Relaxed structures: Tc3Ag on amorphous Al2O3

The learned potential PET-MAD made the oxide and the electrode by melting and quenching. DFT then relaxed the atoms toward forces of 0.1 eV/Å.

A periodic stack of oxide and electrode (Ag20Al58O87Tc61), relaxed in r2SCAN:
226
Lattice="10.5 0 0 0 10.5 0 0 0 27.4535" pbc="T T T"
O 7.447 8.316 0.097
Al 9.838 3.21 0.382
O 1.802 5.816 0.472
O 6.847 5.586 0.67
Al 0.156 6.228 0.657
O 1.119 3.094 1.008
O 4.02 4.519 1.15
O 4.208 1.621 1.169
O 8.98 1.792 1.174
O 6.436 3.112 1.319
O 9.759 4.815 1.32
O 2.342 9.468 1.316
O 6.597 0.113 1.449
Al 9.847 0.244 1.513
Al 4.812 10.333 1.498
Al 7.31 1.663 1.745
Al 7.151 8.908 1.772
Al 4.773 3.098 1.939
Al 2.692 5.43 1.903
O 0.15 7.502 1.941
O 5.365 8.564 2.011
O 0.746 0.936 2.243
O 8.88 9.479 2.33
Al 6.806 5.826 2.427
Al 1.684 8.23 2.378
O 2.948 7.062 2.629
O 7.642 7.368 2.662
Al 2.285 0.246 2.847
Al 1.213 2.754 2.759
Al 9.41 4.616 3.042
O 7.684 4.508 3.218
Al 4.542 7.592 3.243
Al 9.294 7.76 3.158
O 4.045 10.46 3.156
O 1.966 4.51 3.274
O 5.316 6.004 3.365
O 7.265 1.785 3.467
O 10.174 3.148 3.612
O 5.146 3.373 3.643
O 2.401 1.842 3.707
O 1.423 9.378 3.72
O 9.65 6.073 3.885
Al 6.916 3.362 4.337
Al 4.67 4.734 4.726
O 9.47 0.521 4.821
O 4.376 8.447 4.793
Al 4.65 10.204 4.83
Al 7.704 0.869 4.911
O 9.714 8.234 4.852
Al 0.165 9.679 4.985
Al 2.058 4.933 5.111
Al 9.911 2.256 5.159
O 3.481 6.017 5.232
O 6.289 0.007 5.259
Al 2.569 2.026 5.468
O 8.178 2.599 5.538
O 3.289 3.649 5.559
O 6.24 4.55 5.584
Al 9.805 6.559 5.594
O 3.406 0.477 5.926
O 0.926 2.402 5.94
O 0.732 5.625 5.97
Al 4.077 7.378 6.21
O 0.885 9.916 6.484
O 8.425 6.396 6.662
O 5.633 7.002 6.808
Al 6.792 5.729 6.851
Al 2.43 9.857 7.238
O 2.994 8.158 7.323
Ag 6.335 3.079 7.831
Ag 9.494 10.499 7.822
Ag 9.034 3.487 7.988
Ag 3.626 3.776 8.016
Ag 0.988 5.029 8.37
Ag 6.101 8.887 8.376
Tc 4.092 0.971 8.705
Ag 0.911 2.125 8.746
Tc 8.327 7.184 8.78
Tc 7.362 0.893 9.403
Ag 5.878 5.437 9.38
Tc 2.568 7.925 9.504
Tc 10.041 8.419 9.769
Tc 2.253 10.258 9.83
Tc 9.032 5.462 10.177
Tc 10.007 0.343 10.448
Tc 3.136 2.508 10.422
Tc 5.666 2.74 10.394
Tc 3.077 4.994 10.417
Tc 5.087 10.372 10.521
Tc 8.598 2.962 10.558
Tc 0.901 6.399 10.757
Tc 4.76 7.914 10.8
Tc 7.569 8.937 10.891
Tc 0.68 3.802 11.2
Tc 7.124 6.582 11.557
Tc 7.217 1.022 11.776
Tc 1.031 8.973 11.881
Tc 1.588 1.228 12.031
Tc 4.959 5.356 12.178
Tc 2.866 6.97 12.219
Tc 9.507 7.303 12.211
Tc 3.403 9.715 12.41
Tc 4.441 1.731 12.491
Tc 9.571 1.947 12.51
Tc 6.716 3.467 12.503
Tc 2.788 4.001 12.696
Tc 9.001 4.731 12.685
Tc 9.106 9.871 12.668
Tc 5.978 9.914 13.136
Tc 0.815 5.737 13.542
Tc 5.065 7.553 13.775
Tc 7.533 8.077 13.946
Tc 0.673 3.211 13.966
Tc 6.707 5.532 14.063
Tc 0.98 0.169 14.157
Tc 2.3 8.18 14.307
Tc 10.378 8.358 14.443
Tc 6.342 1.648 14.529
Tc 4.78 3.662 14.474
Tc 2.848 1.976 14.644
Tc 8.578 3.013 14.605
Tc 3.316 5.822 14.707
Tc 3.885 10.272 14.822
Tc 8.69 0.088 14.982
Tc 8.961 6.018 15.077
Tc 6.262 9.744 15.717
Tc 10.405 1.556 15.858
Tc 2.433 4.014 16.141
Tc 6.934 3.966 16.148
Tc 10.372 4.348 16.102
Tc 0.922 6.589 16.063
Tc 4.263 7.839 16.093
Tc 6.746 7.089 16.269
Tc 8.835 8.383 16.387
Tc 4.86 5.146 16.731
Tc 4.657 2.218 16.783
Ag 1.646 9.323 16.841
Tc 6.976 1.461 16.919
Ag 1.991 1.466 17.654
Ag 4.29 10.111 17.815
Ag 8.51 5.712 18.005
Ag 9.7 0.055 18.068
Ag 9.039 2.916 18.13
Ag 2.706 6.574 18.101
Tc 3.464 3.772 18.323
Ag 7.091 9.434 18.323
Ag 10.493 7.754 18.572
Ag 0.613 4.747 18.677
Ag 5.312 7.236 18.655
Ag 6.312 3.685 18.845
O 2.573 3.732 20.345
O 3.829 8.366 20.443
Al 2.735 5.528 20.472
Al 8.693 4.249 20.784
O 6.996 4.784 20.842
O 6.813 9.966 20.866
O 9.468 8.201 20.984
O 8.172 2.423 21.091
O 6.33 7.509 21.125
Al 5.272 9.027 21.111
O 10.399 3.525 21.28
O 1.636 6.786 21.268
Al 7.836 8.51 21.387
O 0.635 1.227 21.586
Al 1.633 2.892 21.59
Al 5.856 5.834 21.572
Al 7.125 1.089 21.654
O 4.053 5.693 21.722
Al 10.45 7.082 21.87
Al 2.948 7.99 21.915
O 9.458 5.603 21.984
Al 9.596 1.917 22.058
O 5.686 1.552 22.429
O 1.866 9.236 22.533
O 8.575 0.476 22.615
O 4.587 9.416 22.649
O 2.705 1.771 22.658
Al 1.548 0.416 22.812
O 1.74 4.376 22.879
Al 10.45 4.483 23.011
O 7.654 8.445 23.159
Al 4.299 2.031 23.313
Al 3.223 5.218 23.446
O 6.177 5.815 23.365
O 9.938 2.83 23.572
O 4.482 3.767 23.635
O 2.975 7.205 23.58
O 0.153 7.389 23.699
Al 6.631 7.363 24.096
Al 8.37 9.942 24.07
Al 1.442 8.562 24.157
Al 5.124 9.922 24.216
Al 6.041 4.283 24.306
O 7.401 3.139 24.407
O 0.777 10.383 24.381
O 9.767 5.072 24.646
O 6.739 10.468 24.597
O 4.304 0.939 24.79
O 5.248 8.209 24.834
Al 9.43 6.815 25.006
Al 9.19 3.399 25.077
Al 7.197 1.539 25.232
O 3.257 5.515 25.24
O 9.116 8.765 25.164
O 8.877 0.975 25.293
O 7.543 6.683 25.443
Al 3.737 7.274 25.351
O 2.418 8.534 25.737
Al 0.058 0.663 25.864
O 5.701 4.53 26.036
O 0.161 2.599 26.22
O 3.405 3.028 26.485
Al 4.493 1.496 26.624
O 6.197 2.007 26.557
O 1.776 0.747 26.672
O 8.488 3.66 26.737
Al 4.027 4.871 26.715
O 9.919 7.055 26.768
O 4.679 6.74 26.855
Al 6.48 6.87 26.94
Al 9.058 8.639 26.882
Al 1.826 2.489 26.968
Al 2.642 9.751 27.038
Al 6.819 3.89 27.243
O 4.337 10.208 27.153
O 10.021 10.062 27.326

A periodic stack of oxide and electrode (Ag20Al58O87Tc61), relaxed in r2SCAN:
226
Lattice="10.5 0 0 0 10.5 0 0 0 27.9642" pbc="T T T"
Al 10.097 0.055 0.026
O 5.934 8.17 0.01
Al 7.772 8.345 0.073
O 5.266 3.083 0.284
O 2.583 3.895 0.332
Al 1.832 5.601 0.344
O 8.034 4.006 0.367
O 3.154 0.941 0.522
O 5.297 5.562 0.525
Al 4.893 1.408 0.673
Al 1.984 2.261 0.755
O 0.893 9.493 0.848
Al 2.686 9.684 0.85
O 0.165 5.654 1.118
Al 6.412 4.311 1.166
Al 4.751 7.218 1.225
Al 0.203 7.647 1.151
O 8.901 7.817 1.419
Al 9.18 4.817 1.485
O 3.047 6.418 1.52
O 9.423 0.725 1.672
O 4.069 9.05 1.798
O 7.771 5.647 2.231
O 5.218 1.004 2.346
O 1.53 2.114 2.457
O 7.176 9.316 2.517
Al 10.238 1.941 2.65
O 9.85 3.656 2.599
O 5.713 7.189 2.693
O 6.328 3.647 2.79
Al 7.568 7.517 2.778
O 1.011 7.579 2.788
Al 5.426 9.741 2.838
Al 2.348 6.366 3.174
Al 8.448 10.498 3.218
O 1.773 4.731 3.528
Al 5.712 2.216 3.681
Al 7.095 4.995 3.847
Al 2.181 3.027 3.915
O 7.094 0.986 4.008
O 9.715 1.074 4.054
Al 10.408 4.532 4.218
O 3.83 2.487 4.317
Al 0.174 7.983 4.281
O 9.238 9.02 4.251
O 7.479 6.831 4.437
O 5.128 9.088 4.424
O 3.347 6.975 4.524
Al 5.227 7.193 4.494
O 8.604 4.403 4.63
O 5.458 5.349 4.681
O 0.065 6.276 4.86
O 0.658 3.018 4.962
O 6.284 2.908 5.345
O 1.298 8.663 5.468
Al 10.181 1.615 5.655
Al 7.009 1.238 5.814
Al 2.639 7.624 6.032
O 2.238 1.078 6.122
Al 3.812 1.865 6.099
Al 5.462 4.284 6.099
Al 8.972 9.328 6.101
O 5.205 0.747 6.172
Al 5.354 9.413 6.198
O 8.592 2.176 6.33
Al 8.397 3.945 6.33
Al 7.389 6.819 6.254
O 5.821 7.608 6.267
O 7.359 9.984 6.262
O 10.271 0.012 6.448
O 7.03 5.083 6.726
Al 10.458 6.326 6.708
O 9.015 7.58 6.661
O 3.571 8.954 6.734
Al 1.588 10.047 6.704
O 4.118 3.467 6.911
O 9.78 4.768 6.994
O 1.719 6.509 7.07
Ag 6.71 1.828 8.702
Ag 1.389 1.339 8.804
Tc 2.63 6.026 8.935
Tc 3.495 9.172 8.934
Tc 3.724 3.816 9.116
Ag 6.421 4.596 9.11
Ag 0.698 9.112 9.079
Ag 6.362 9.14 9.085
Ag 9.335 4.405 9.187
Ag 9.043 0.34 9.743
Tc 4.243 0.715 9.755
Tc 1.282 4.896 10.455
Tc 7.853 6.484 10.526
Tc 10.168 7.145 10.607
Tc 5.168 6.783 10.682
Tc 2.609 2.565 10.866
Tc 2.643 7.546 10.872
Tc 0.037 2.432 11.001
Tc 5.158 2.951 10.99
Tc 6.49 0.613 11.142
Tc 7.909 2.802 11.085
Tc 2.241 10.184 11.06
Tc 7.815 8.786 11.409
Tc 4.777 9.024 11.48
Tc 3.612 4.968 11.79
Tc 9.418 4.685 11.88
Tc 6.531 4.883 11.918
Tc 10.399 9.371 12.058
Tc 8.845 0.759 12.537
Tc 4.051 0.79 12.57
Tc 1.191 6.559 12.607
Tc 1.208 1.293 12.836
Tc 9.133 7.031 12.883
Tc 1.295 3.981 12.97
Tc 3.907 7.061 13.23
Tc 6.458 2.515 13.314
Tc 6.467 7.389 13.289
Tc 2.291 9.164 13.362
Tc 6.48 10.292 13.398
Tc 3.619 2.893 13.576
Tc 9.482 2.894 13.702
Tc 5.205 4.856 14.173
Tc 7.861 4.878 14.183
Tc 8.43 9.112 14.213
Tc 4.593 9.183 14.51
Tc 0.079 0.18 14.624
Tc 2.694 5.264 14.627
Tc 10.443 5.41 14.758
Tc 0.292 8.083 14.767
Tc 2.674 0.563 15.174
Tc 5.225 1.179 15.297
Tc 8.066 1.243 15.264
Tc 1.23 2.762 15.279
Tc 8.188 6.959 15.525
Tc 6.515 3.24 15.772
Tc 5.451 7.169 15.764
Tc 2.57 7.499 15.752
Tc 3.757 3.284 16.016
Tc 9.272 3.613 16.216
Tc 6.8 9.338 16.234
Tc 9.219 9.601 16.621
Tc 3.785 9.423 16.797
Tc 10.317 1.374 16.893
Tc 1.428 5.06 16.949
Tc 1.38 9.614 16.889
Tc 4.006 5.534 16.958
Tc 0.045 7.066 17.045
Ag 6.778 5.294 17.619
Tc 8.182 7.653 17.849
Ag 2.592 1.604 17.943
Ag 5.489 0.763 18.037
Ag 7.851 2.328 18.204
Ag 5.095 3.36 18.611
Ag 2.405 7.356 18.598
Ag 5.397 7.771 18.562
Ag 9.32 5.238 18.671
Ag 0.334 3.04 18.973
Ag 7.672 10.024 19.062
Ag 10.362 8.793 19.214
Ag 2.71 4.539 19.265
Ag 3.538 9.942 19.447
Al 10.132 6.512 21.015
O 2.745 8.394 20.957
O 0.397 10.271 20.991
O 9.551 2.305 21.075
O 5.632 6.95 21.1
O 8.332 9.8 21.406
Al 9.473 0.634 21.55
O 0.518 5.006 21.463
O 5.055 2.823 21.59
Al 4.048 7.442 21.612
O 3.467 5.624 21.73
Al 1.358 9.091 21.753
O 8.555 6.834 21.886
Al 10.235 3.474 22.136
Al 4.723 4.4 22.183
Al 6.812 6.591 22.291
O 0.618 7.51 22.265
Al 2.051 4.727 22.426
Al 8.502 8.534 22.566
O 1.412 3.046 22.674
O 6.169 0.305 22.929
Al 5.092 1.706 22.927
O 4.309 8.594 22.997
O 6.077 5.162 23.141
O 9.177 0.89 23.424
O 9.356 4.174 23.429
O 6.971 8.021 23.379
O 1.539 9.858 23.373
O 3.635 3.807 23.529
O 3.595 0.997 23.704
Al 1.015 7.086 23.941
O 9.566 8.885 23.947
Al 5.847 9.297 23.861
Al 7.484 1.054 23.988
Al 2.331 2.238 23.966
O 1.945 5.589 24.004
O 6.346 2.488 24.108
Al 3.187 9.544 24.054
Al 0.015 10.435 24.369
Al 6.243 4.177 24.654
O 0.908 1.406 24.829
Al 9.385 5.02 24.882
O 2.183 8.063 24.908
O 10.147 6.622 24.978
Al 3.14 4.699 25.059
O 7.134 10.191 25.128
O 4.637 9.397 25.238
O 7.704 4.654 25.532
O 2.278 3.24 25.579
Al 9.451 8.231 25.602
O 4.837 4.441 25.763
Al 0.723 2.579 26.102
O 10.049 3.904 26.203
O 10.297 9.784 26.156
O 8.084 1.886 26.295
Al 2.411 7.544 26.531
O 8.322 7.538 26.649
Al 7.309 0.426 26.699
Al 8.375 3.503 26.703
O 2.975 5.801 26.695
Al 4.973 9.277 26.937
O 5.666 0.354 27.444
O 3.32 8.787 27.384
Al 4.282 4.466 27.498
O 1.124 7.204 27.626
O 0.604 1.729 27.689
O 8.308 10.012 27.783

A periodic stack of oxide and electrode (Ag20Al58O87Tc61), relaxed in r2SCAN:
226
Lattice="10.5 0 0 0 10.5 0 0 0 27.7674" pbc="T T T"
O 4.047 5.4 0.018
O 4.746 2.51 0.06
O 6.939 4.174 0.276
O 10.227 7.458 0.3
O 5.97 10.382 0.334
Al 5.861 8.665 0.432
Al 5.238 4.191 0.495
O 0.408 1.694 0.743
Al 0.661 3.469 0.939
Al 2.472 5.442 0.867
O 7.592 8.203 0.875
Al 5.804 1.393 1.065
O 4.339 8.392 1.301
O 1.05 9.448 1.262
Al 7.978 3.638 1.541
O 2.308 3.746 1.594
O 7.498 1.87 1.675
O 9.738 3.969 1.892
Al 0.988 0.56 2.047
Al 0.431 7.8 2.028
O 1.703 6.499 2.062
O 4.895 4.197 2.288
O 4.836 1.578 2.556
Al 3.491 2.946 2.663
O 6.141 6.984 2.712
O 9.355 6.953 2.708
Al 7.753 7.787 2.681
Al 8.215 0.702 2.812
O 2.414 1.17 2.811
O 7.639 4.716 2.889
Al 4.593 7.871 2.932
O 9.999 0.572 3.009
O 7.603 9.559 3.144
Al 5.987 5.261 3.207
Al 9.412 5.223 3.364
Al 3.888 0.436 3.498
O 3.772 6.538 3.733
Al 1.966 6.528 3.85
O 0.995 8.129 3.818
O 4.417 9.319 3.978
O 0.635 5.256 4.213
O 2.954 3.535 4.286
O 8.056 1.352 4.438
Al 9.952 0.898 4.812
O 7.667 7.615 4.776
O 10.404 2.604 4.991
O 5.92 5.342 4.955
Al 7.66 9.34 4.963
O 3.877 1.139 5.085
O 8.785 5.049 5.129
Al 1.397 3.534 5.29
Al 0.304 8.876 5.315
O 1.048 0.05 5.402
O 9.278 9.811 5.386
Al 7.41 6.127 5.646
Al 4.13 6.181 5.585
Al 3.943 2.893 5.696
O 2.315 6.343 5.662
Al 7.036 1.53 5.884
Al 4.761 9.29 5.881
O 6.402 10.245 5.865
O 5.725 2.705 5.976
Al 0.625 6.044 6.032
Al 9.33 3.622 6.091
O 4.986 7.6 6.114
Al 2.507 0.659 6.176
O 10.453 7.567 6.393
O 2.333 2.432 6.48
O 4.156 4.58 6.508
O 0.398 4.404 6.638
O 8.247 2.462 6.787
Al 5.89 4.291 6.826
O 3.403 9.842 6.842
O 7.136 5.439 7.227
Ag 2.789 2.83 8.859
Ag 0.958 5.226 8.866
Ag 2.429 9.241 8.916
Ag 10.364 7.887 8.981
Ag 6.934 1.805 9.122
Ag 0.487 0.935 9.21
Ag 5.274 4.084 9.432
Ag 9.039 3.68 9.521
Ag 5.252 9.753 9.505
Ag 4.386 7.027 9.648
Ag 7.204 6.195 9.668
Tc 2.902 4.949 10.816
Tc 4.872 1.711 10.863
Tc 1.798 7.12 10.903
Ag 8.437 8.674 10.938
Tc 2.691 0.999 10.993
Ag 8.851 1.157 10.989
Tc 0.939 3.15 10.975
Tc 9.887 5.902 11.047
Ag 0.512 9.62 11.426
Tc 3.319 9.067 11.519
Tc 7.077 3.624 11.584
Tc 5.899 8.008 11.777
Tc 6.329 0.06 11.961
Tc 5.051 4.948 12.099
Tc 7.897 6.078 12.372
Tc 9.407 3.654 12.459
Tc 2.924 3.077 12.594
Tc 1.153 5.207 12.616
Tc 0.551 1.68 12.814
Tc 3.301 6.616 13.002
Ag 10.055 7.603 13.245
Tc 5.233 2.525 13.288
Tc 7.625 1.759 13.485
Tc 3.026 0.567 13.559
Tc 9.359 10.45 13.585
Tc 7.506 8.828 13.749
Tc 4.5 8.92 13.659
Tc 5.855 6.625 13.961
Tc 7.156 4.368 14.219
Ag 1.734 8.597 14.289
Tc 5.628 0.402 14.533
Tc 9.87 5.007 14.545
Tc 1.691 3.239 14.746
Tc 4.38 4.593 14.713
Tc 9.533 2.475 14.958
Tc 1.169 0.648 15.205
Tc 1.702 5.776 15.215
Tc 8.202 6.808 15.232
Tc 3.844 2.086 15.633
Tc 3.892 7.151 15.573
Tc 9.637 9.156 15.739
Tc 7.793 0.284 15.9
Tc 6.171 8.462 15.949
Tc 6.385 2.703 15.96
Tc 3.435 9.772 16.175
Tc 5.958 5.732 16.463
Tc 8.423 4.466 16.675
Tc 10.345 6.758 16.869
Tc 0.44 3.971 17.045
Tc 3.049 4.403 16.951
Tc 5.451 0.274 17.238
Tc 9.821 1.396 17.165
Tc 1.838 1.842 17.279
Tc 1.083 9.471 17.295
Tc 2.375 7.227 17.537
Tc 7.954 7.512 17.704
Tc 4.561 2.578 17.975
Tc 4.999 8.055 18.009
Tc 7.481 1.764 18.102
Tc 8.835 9.668 18.211
Tc 6.536 4.12 18.329
Tc 1.375 5.389 18.848
Ag 3.271 10.473 18.916
Tc 9.34 3.211 18.964
Ag 4.265 5.575 19.005
Tc 9.32 5.705 18.958
Tc 0.102 8.009 19.108
Tc 6.507 9.623 19.117
Ag 0.518 0.547 19.492
Ag 6.621 6.599 19.844
Al 7.634 4.046 20.818
O 1.974 5.159 20.862
O 1.382 7.976 20.919
O 9.129 3.087 21.029
Al 2.705 6.794 21.137
O 5.835 10.144 21.06
O 6.27 2.905 21.226
Al 8.948 6.759 21.553
O 4.288 7.572 21.555
Al 6.53 1.173 21.682
O 1.131 2.329 21.698
O 2.964 10.251 21.76
O 10.498 0.044 21.939
Al 1.364 9.408 21.885
O 3.499 2.851 22.025
Al 1.999 3.858 22.013
O 7.784 5.401 22.04
O 8.384 8.345 22.033
Al 4.546 9.284 21.953
Al 9.884 1.88 22.055
O 8.189 0.908 22.214
Al 2.557 1.384 22.335
Al 5.109 3.307 22.636
Al 8.936 9.845 22.574
O 5.089 5.122 22.737
O 2.587 6.554 22.968
O 5.454 1.322 23.088
O 10.015 6.554 23.081
Al 4.422 6.751 23.376
Al 6.785 5.205 23.49
O 1.18 8.851 23.579
O 9.906 2.628 23.748
O 6.832 3.399 23.659
Al 1.112 7.091 23.69
O 4.596 8.829 23.687
O 1.826 3.967 23.822
O 1.836 1.003 23.928
O 6.265 6.761 24.153
O 9.331 10.03 24.33
Al 8.374 3.103 24.46
O 4.613 3.312 24.564
Al 5.799 2 24.692
Al 1.084 2.476 24.71
Al 9.351 6.297 24.725
Al 0.659 10.222 24.675
O 8.39 4.87 24.8
Al 3.22 4.256 24.953
O 3.767 5.978 25.146
Al 4.857 9.714 25.189
O 0.522 6.5 25.309
O 7.534 1.714 25.353
O 6.7 9.481 25.389
Al 6.806 7.692 25.488
Al 8.184 0.06 25.596
O 4.676 0.905 25.614
O 0.202 1.325 25.766
O 8.515 7.459 25.872
O 2.442 2.968 26.023
O 3.837 8.784 26.29
O 1.014 9.427 26.261
Al 3.515 1.702 26.733
Al 4.027 6.921 26.652
O 5.786 7.381 26.885
Al 0.777 6.558 27.011
O 9.089 10.101 27.102
Al 0.397 0.387 27.212
O 2.356 7.212 27.418
Al 8.876 8.354 27.445
Al 2.44 9.165 27.369
O 2.541 0.471 27.513
O 0.982 4.922 27.651

A periodic stack of oxide and electrode (Ag20Al58O87Tc61), relaxed in r2SCAN:
226
Lattice="10.5 0 0 0 10.5 0 0 0 28.4033" pbc="T T T"
O 7.912 9.883 0.012
Al 3.636 1.509 0.143
O 4.515 3.045 0.141
Al 9.247 5.509 0.321
O 5.608 7.802 0.319
Al 2 5.865 0.44
O 5.003 0.222 0.5
O 8.686 3.804 0.584
Al 4.357 9.076 0.631
Al 6.112 3.466 0.706
Al 9.746 9.873 0.707
O 8.095 6.614 0.838
Al 6.71 0.294 0.923
O 9.755 1.092 1.018
O 7.059 2.002 0.956
O 0.341 5.391 0.995
O 1.091 9.826 1.054
O 2.28 7.44 1.275
Al 6.529 6.684 1.449
Al 1.139 1.141 1.493
O 5.687 5.048 1.6
Al 8.804 2.399 1.756
O 2.955 1.594 2
O 2.504 4.842 2.037
O 9.405 8.931 2.141
O 0.277 2.797 2.427
O 3.975 9.21 2.38
Al 0.794 4.511 2.508
Al 4.149 5.037 2.603
O 6.755 10.016 2.575
Al 2.879 7.879 2.841
O 6.837 7.395 3.086
Al 7.967 8.801 3.152
O 0.736 0.44 3.316
O 8.026 2.344 3.316
O 4.16 6.683 3.251
Al 0.147 9.292 3.399
Al 3.597 2.238 3.521
Al 5.169 9.988 3.508
O 4.477 3.809 3.818
O 5.064 1.223 3.892
O 1.497 8.204 3.906
O 0.023 4.919 3.978
Al 0.536 2.004 4.059
Al 5.513 7.237 4.314
Al 6.826 1.783 4.443
O 2.13 2.754 4.493
O 9.182 8.939 4.484
O 5.169 8.841 4.787
O 5.832 5.821 5.285
O 7.398 0.463 5.423
O 2.289 5.928 5.441
O 10.082 1.718 5.476
Al 5.149 4.174 5.569
Al 10.076 5.196 5.616
Al 1.476 7.441 5.602
O 6.488 3.014 5.7
Al 2.279 4.209 5.725
O 10.276 6.931 5.972
Al 9.108 8.27 6.134
Al 8.833 0.702 6.307
O 8.465 4.848 6.256
O 3.759 3.823 6.516
O 0.663 4.009 6.526
O 7.546 7.649 6.463
Al 7.105 6.017 6.558
O 1.67 8.729 6.724
O 9.569 9.74 7.027
Al 0.088 2.428 7.088
Al 7.537 3.499 7.113
O 8.783 2.201 7.485
Ag 6.07 9.702 7.515
O 6.294 4.806 7.559
O 0.987 1.08 7.657
Al 0.796 9.81 7.805
Ag 2.235 6.904 8.712
Ag 4.026 3.826 8.942
Ag 1.293 4.141 9.244
Ag 3.226 9.952 9.179
Ag 5.856 1.305 9.399
Ag 9.258 5.733 9.405
Tc 6.677 4.447 9.599
Ag 8.001 9.762 9.741
Tc 8.472 2.892 9.772
Ag 0.567 1.339 9.944
Ag 5.438 8.868 10.08
Tc 1.001 8.818 10.443
Ag 3.185 1.794 10.664
Tc 6.972 6.762 10.797
Tc 0.936 6.238 11.153
Tc 3.309 7.268 11.236
Tc 10.104 3.922 11.384
Tc 5.425 3.337 11.454
Tc 9.211 7.569 11.515
Tc 7.822 1.571 11.624
Tc 2.949 4.654 11.619
Tc 9.92 10.025 11.755
Tc 5.394 0.412 12.13
Tc 2.735 9.657 12.064
Tc 7.685 4.473 12.169
Tc 5.262 5.72 12.184
Tc 0.565 1.803 12.621
Tc 7.393 9.427 12.6
Tc 5.037 8.378 12.852
Tc 1.329 7.684 13.21
Tc 9.837 5.774 13.288
Ag 3.375 1.911 13.393
Tc 7.42 6.876 13.44
Tc 1.388 4.053 13.455
Tc 6.402 2.294 13.632
Tc 9.146 3.082 13.705
Tc 3.108 6.149 13.837
Tc 8.94 0.591 13.911
Tc 9.531 8.472 13.925
Tc 1.21 10.272 14
Tc 4.866 4.231 14.223
Tc 5.51 0.006 14.607
Tc 3.346 8.764 14.749
Tc 5.408 6.872 14.915
Tc 7.229 4.683 14.954
Tc 0.906 5.731 15.424
Tc 2.708 3.789 15.525
Tc 0.614 1.998 15.635
Tc 7.463 9.237 15.557
Tc 8.937 6.713 15.698
Tc 3.056 0.615 15.869
Tc 7.728 1.753 15.9
Tc 9.54 4.096 15.903
Tc 0.889 8.242 15.864
Tc 5.051 2.365 16.004
Tc 9.917 10.136 16.094
Tc 3.096 6.58 16.382
Tc 5.035 8.774 16.728
Tc 6.819 6.677 16.948
Tc 4.769 4.883 16.96
Tc 5.936 0.447 17.403
Tc 7.061 3.717 17.414
Tc 2.527 9.316 17.378
Tc 1.165 3.927 17.605
Tc 9.059 8.278 17.734
Tc 2.949 2.238 17.767
Tc 8.33 0.285 17.917
Tc 0.804 0.982 17.942
Tc 9.405 2.624 17.924
Ag 9.037 5.459 18.321
Ag 1.091 6.649 18.258
Tc 5.311 2.676 18.712
Tc 0.422 9.263 18.853
Tc 3.309 4.358 19.032
Ag 3.948 7.421 18.964
Ag 6.628 8.618 19.117
Ag 6.075 5.689 19.395
Ag 4.128 10.439 19.428
Ag 7.726 3.482 20.024
Ag 6.805 0.814 20.212
Al 0.129 4.571 20.268
Al 9.244 7.474 20.431
O 1.788 5.212 20.611
O 0.185 8.59 20.82
O 9.568 5.829 20.923
O 3.863 3.859 21.168
O 0.36 3.061 21.313
O 8.887 0.655 21.526
Al 2.225 2.951 21.594
O 2.425 1.234 21.731
O 6.395 5.782 21.935
O 8.208 8.148 21.888
Al 9.48 2.199 22.093
Al 4.841 4.901 22.209
Al 2.21 5.651 22.239
O 8.262 3.45 22.252
Al 1.038 8.544 22.342
Al 8.798 9.741 22.51
O 2.678 9.119 22.643
O 3.801 6.326 22.691
Al 6.98 7.249 22.807
Al 7.332 4.633 23.013
O 1.147 6.852 22.996
Al 3.14 0.467 23.077
O 2.099 4.065 23.069
O 10.379 9.417 23.382
O 5.737 3.869 23.45
O 5.698 8.237 23.486
Al 3.883 8.052 23.56
O 7.629 10.116 23.798
O 9.586 1.86 23.885
O 3.542 2.043 23.947
O 7.722 6.088 24.046
O 4.217 10.11 24.23
Al 5.984 9.888 24.501
Al 5.125 2.552 24.566
Al 0.737 6.144 24.592
Al 2.643 3.62 24.734
O 10.016 4.868 24.679
Al 8.227 1.068 24.895
O 6.378 1.338 24.94
Al 10.124 3.134 25.02
O 2.21 5.394 25.206
O 10.181 7.469 25.242
O 3.227 7.945 25.237
Al 0.037 9.314 25.165
O 1.282 2.675 25.546
Al 8.757 6.34 25.52
O 4.218 3.626 25.674
O 1.492 10.178 25.725
O 9.092 10.2 25.822
Al 3.62 9.649 26.043
O 8.729 2.585 26.062
O 5.521 9.197 26.155
Al 3.045 6.488 26.373
O 7.677 7.604 26.408
Al 1.862 1.256 26.512
O 4.939 6.238 26.472
O 3.589 0.902 26.699
Al 5.928 7.619 26.868
O 8.953 5.281 26.962
Al 8.548 9.013 27.035
Al 4.673 4.452 27.157
Al 8.155 3.715 27.252
O 1.582 6.96 27.366
O 6.465 4.09 27.455
O 10.164 8.778 27.736
O 3.18 9.019 27.74
O 3.198 5.191 27.774
O 1.778 1.64 28.236
Al 1.502 8.494 28.294
